Relaxed structures: P63/mmc TiSe(10-10) on Pm-3m ScPd3(111)

6 cells of TiSe(10-10) on 5 of ScPd3(111), with [2-423] along [1-21]; the film is strained by +1.2% and −2.8% in the plane and +0.7% along its normal. The learned potential PET-MAD placed the film on the substrate, for up to three pairs of terminations. DFT then relaxed up to 6 Å on each side of the interface, with the rest of the substrate held and the rest of the film rigid, and the same atoms of each slab alone.

The interface (90 Pd, 30 Sc, 48 Se and 48 Ti atoms), relaxed in r2SCAN+rVV10:
216
Lattice="0 9.714 0 -14.021 -4.857 0 0 0 38.4" pbc="T T F"
Pd -12.642 -0.817 7.116
Pd -9.801 -0.818 7.114
Pd -7.034 -0.817 7.116
Pd -4.192 -0.818 7.114
Pd -11.22 1.642 7.114
Pd -5.611 1.642 7.114
Pd -0.003 1.642 7.114
Pd -12.605 4.039 7.114
Pd -9.838 4.04 7.116
Pd -6.997 4.039 7.114
Pd -4.229 4.04 7.116
Pd -1.388 4.039 7.114
Pd -8.416 6.499 7.114
Pd -2.807 6.499 7.114
Pd -1.425 8.897 7.116
Sc -11.22 -3.234 7.189
Sc -8.416 1.623 7.189
Sc -2.808 1.623 7.189
Sc -5.612 6.481 7.189
Sc -0.003 6.481 7.189
Sc -8.418 -1.618 9.348
Sc -11.223 3.239 9.348
Sc -5.614 3.239 9.348
Sc -0.006 3.239 9.348
Sc -2.81 8.096 9.348
Pd -12.623 -4.045 9.376
Pd -11.221 -1.614 9.377
Pd -5.612 -1.614 9.377
Pd -12.619 0.811 9.377
Pd -9.819 0.812 9.376
Pd -7.01 0.811 9.377
Pd -4.21 0.812 9.376
Pd -1.402 0.811 9.377
Pd -8.416 3.243 9.377
Pd -2.808 3.243 9.377
Pd -9.815 5.668 9.377
Pd -7.014 5.669 9.376
Pd -4.206 5.668 9.377
Pd -1.406 5.669 9.376
Pd -0.004 8.1 9.377
Pd -12.619 -2.429 11.654
Pd -9.815 -2.429 11.654
Pd -7.011 -2.429 11.654
Sc -11.217 0 11.654
Pd -8.413 0 11.654
Sc -5.608 0 11.654
Pd -2.804 0 11.654
Sc 0 0 11.654
Pd -12.619 2.428 11.654
Pd -9.815 2.428 11.654
Pd -7.011 2.428 11.654
Pd -4.206 2.429 11.654
Pd -1.402 2.429 11.654
Pd -11.217 4.857 11.654
Sc -8.413 4.857 11.654
Pd -5.608 4.857 11.654
Sc -2.804 4.857 11.654
Pd 0 4.857 11.654
Pd -4.206 7.285 11.654
Pd -1.402 7.286 11.654
Sc -11.217 -3.238 13.944
Pd -12.619 -0.81 13.944
Pd -9.815 -0.809 13.944
Pd -7.011 -0.81 13.944
Pd -4.206 -0.81 13.944
Pd -11.217 1.619 13.944
Sc -8.413 1.619 13.944
Pd -5.608 1.619 13.944
Sc -2.804 1.619 13.944
Pd 0 1.619 13.944
Pd -12.619 4.047 13.944
Pd -9.815 4.048 13.944
Pd -7.011 4.048 13.944
Pd -4.206 4.048 13.944
Pd -1.402 4.048 13.944
Pd -8.413 6.476 13.944
Sc -5.608 6.476 13.944
Pd -2.804 6.476 13.944
Sc 0 6.476 13.944
Pd -1.402 8.905 13.944
Pd -12.617 -4.038 16.243
Sc -8.433 -1.61 16.197
Pd -5.591 -1.644 16.209
Pd -12.608 0.82 16.182
Pd -7.034 0.827 16.238
Pd -4.18 0.795 16.215
Sc -11.207 3.232 16.202
Sc -5.622 3.245 16.218
Pd -2.805 3.243 16.212
Sc -0.002 3.186 16.173
Pd -9.802 5.664 16.215
Pd -6.994 5.661 16.217
Pd -4.231 5.688 16.223
Pd -1.399 5.708 16.192
Pd -11.231 -1.636 16.252
Pd -9.822 0.807 16.27
Pd -1.422 0.811 16.278
Pd -8.414 3.189 16.261
Sc -2.781 8.115 16.31
Pd -0.011 8.101 16.278
Sc -5.654 -0.02 18.242
Sc -2.83 4.981 18.244
Pd -13.988 -0.045 18.349
Sc -8.299 4.752 18.314
Sc -11.25 -0.04 18.378
Sc -0.014 0.071 18.41
Pd -4.223 2.47 18.425
Pd -11.164 4.868 18.436
Pd -9.879 -2.39 18.512
Pd -12.546 2.378 18.468
Pd -6.987 7.228 18.459
Pd -8.49 0.045 18.591
Pd -1.419 2.42 18.585
Pd -2.763 -0.008 18.698
Pd -5.605 4.905 18.715
Pd -1.399 7.307 18.74
Pd -12.616 -2.452 18.758
Pd -9.77 2.397 18.757
Pd -6.999 2.457 18.809
Pd -4.225 7.285 18.765
Se -7.244 -1.058 20.445
Se -4.603 1.011 20.467
Se -2.59 3.765 20.542
Se -12.146 3.905 20.473
Se -9.332 5.921 20.487
Se -0.006 5.888 20.535
Ti -0.064 3.248 20.75
Ti -5.173 3.512 20.856
Ti -4.849 -1.547 21.055
Ti -9.704 3.409 21.107
Ti -9.671 -1.348 21.156
Ti -0.461 8.243 21.299
Ti -11.66 -3.439 21.434
Ti -7.016 1.354 21.357
Ti -7.016 6.276 21.434
Ti -2.38 1.411 21.513
Ti -11.737 1.56 21.466
Ti -2.298 6.211 21.517
Se -11.948 -1.022 22.233
Se -9.403 1.129 22.275
Se -0.06 1.141 22.267
Se -7.286 3.743 22.269
Se -4.72 5.917 22.27
Se -2.651 8.628 22.354
Se -8.401 -2.245 23.306
Se -5.864 -0.044 23.283
Se -3.753 2.608 23.323
Se -10.541 4.812 23.309
Se -13.091 2.632 23.368
Se -1.168 4.793 23.352
Ti -10.812 -2.488 24.119
Ti -10.743 2.317 24.184
Ti -6.147 2.334 24.205
Ti -1.42 2.29 24.23
Ti -6.069 7.136 24.173
Ti -1.463 7.187 24.192
Ti -8.134 0.249 24.346
Ti -12.813 0.296 24.349
Ti -8.154 5.126 24.311
Ti -3.496 0.287 24.366
Ti -12.813 5.118 24.353
Ti -3.458 5.096 24.371
Se -13.05 -2.261 25.33
Se -10.55 -0.019 25.322
Se -1.212 -0.019 25.338
Se -8.385 2.585 25.339
Se -5.892 4.836 25.336
Se -3.723 7.435 25.341
Se -7.14 -1.142 26.35
Se -4.803 1.287 26.35
Se -11.813 3.715 26.35
Se -2.466 3.715 26.35
Se -9.477 6.144 26.35
Se -0.129 6.144 26.35
Ti -11.786 -3.605 27.384
Ti -9.449 -1.177 27.384
Ti -4.83 -1.108 27.383
Ti -11.841 1.32 27.383
Ti -7.112 1.252 27.384
Ti -2.493 1.32 27.383
Ti -9.504 3.749 27.383
Ti -4.776 3.68 27.384
Ti -0.156 3.749 27.383
Ti -2.439 6.109 27.384
Ti -7.167 6.177 27.383
Ti -0.102 8.537 27.384
Se -11.816 -1.143 28.198
Se -9.479 1.285 28.198
Se -0.132 1.285 28.198
Se -7.142 3.714 28.198
Se -4.805 6.143 28.198
Se -2.469 8.571 28.198
Se -8.302 -2.348 29.497
Se -5.965 0.08 29.497
Se -12.976 2.509 29.497
Se -3.629 2.509 29.497
Se -10.639 4.937 29.497
Se -1.292 4.937 29.497
Ti -10.777 -2.209 30.108
Ti -12.833 -0.06 30.111
Ti -3.485 -0.06 30.111
Ti -8.44 0.219 30.108
Ti -10.496 2.368 30.111
Ti -1.149 2.368 30.111
Ti -6.103 2.648 30.108
Ti -8.159 4.797 30.111
Ti -13.114 5.076 30.108
Ti -3.766 5.076 30.108
Ti -5.822 7.225 30.111
Ti -1.43 7.505 30.108
Se -12.975 -2.348 31.419
Se -10.638 0.08 31.419
Se -1.29 0.08 31.419
Se -8.301 2.509 31.419
Se -5.964 4.937 31.419
Se -3.627 7.366 31.419

The strained slab of P63/mmc TiSe(10-10) alone (48 Se and 48 Ti atoms), relaxed in r2SCAN+rVV10:
96
Lattice="0 9.714 0 -14.021 -4.857 0 0 0 25.6" pbc="T T F"
Se -7.134 -1.139 7.216
Se -4.797 1.289 7.216
Se -11.808 3.718 7.216
Se -2.46 3.718 7.216
Se -9.471 6.146 7.216
Se -0.123 6.146 7.216
Ti -11.687 -3.69 8.495
Ti -9.35 -1.261 8.495
Ti -4.917 -1.016 8.495
Ti -7.014 1.167 8.495
Ti -11.927 1.412 8.495
Ti -2.58 1.412 8.495
Ti -4.677 3.596 8.495
Ti -9.59 3.841 8.495
Ti -0.243 3.841 8.495
Ti -2.34 6.024 8.495
Ti -7.253 6.269 8.495
Ti -0.003 8.453 8.495
Se -11.808 -1.14 9.093
Se -9.471 1.289 9.093
Se -0.124 1.289 9.093
Se -7.134 3.717 9.093
Se -4.797 6.146 9.093
Se -2.46 8.574 9.093
Se -8.307 -2.357 10.401
Se -5.97 0.071 10.401
Se -12.98 2.5 10.401
Se -3.633 2.5 10.401
Se -10.643 4.928 10.401
Se -1.296 4.928 10.401
Ti -10.681 -2.329 11.16
Ti -12.942 0.041 11.158
Ti -3.595 0.041 11.158
Ti -8.344 0.1 11.16
Ti -10.605 2.47 11.158
Ti -6.007 2.528 11.16
Ti -1.258 2.47 11.158
Ti -8.269 4.898 11.158
Ti -13.018 4.957 11.16
Ti -3.67 4.957 11.16
Ti -5.932 7.327 11.158
Ti -1.333 7.385 11.16
Se -12.98 -2.357 12.254
Se -10.644 0.071 12.254
Se -1.296 0.071 12.254
Se -8.307 2.5 12.254
Se -5.97 4.928 12.254
Se -3.633 7.357 12.254
Se -7.135 -1.141 13.291
Se -4.799 1.288 13.291
Se -11.809 3.716 13.291
Se -2.462 3.716 13.291
Se -9.472 6.145 13.291
Se -0.125 6.145 13.291
Ti -11.782 -3.605 14.325
Ti -9.445 -1.176 14.325
Ti -4.826 -1.107 14.325
Ti -11.836 1.321 14.325
Ti -7.108 1.252 14.325
Ti -2.489 1.321 14.325
Ti -9.499 3.75 14.325
Ti -4.771 3.681 14.325
Ti -0.152 3.75 14.325
Ti -2.434 6.109 14.325
Ti -7.162 6.178 14.325
Ti -0.098 8.538 14.325
Se -11.811 -1.142 15.139
Se -9.475 1.286 15.139
Se -0.127 1.286 15.139
Se -7.138 3.715 15.139
Se -4.801 6.143 15.139
Se -2.464 8.572 15.139
Se -8.298 -2.347 16.438
Se -5.961 0.081 16.438
Se -12.972 2.51 16.438
Se -3.624 2.51 16.438
Se -10.635 4.938 16.438
Se -1.287 4.938 16.438
Ti -10.772 -2.208 17.05
Ti -8.436 0.22 17.05
Ti -6.099 2.649 17.05
Ti -13.109 5.077 17.05
Ti -3.762 5.077 17.05
Ti -1.425 7.506 17.05
Ti -12.828 -0.06 17.053
Ti -3.481 -0.06 17.053
Ti -10.492 2.369 17.053
Ti -1.144 2.369 17.053
Ti -8.155 4.797 17.053
Ti -5.818 7.226 17.053
Se -12.97 -2.347 18.361
Se -10.633 0.081 18.361
Se -1.286 0.081 18.361
Se -8.297 2.51 18.361
Se -5.96 4.938 18.361
Se -3.623 7.367 18.361
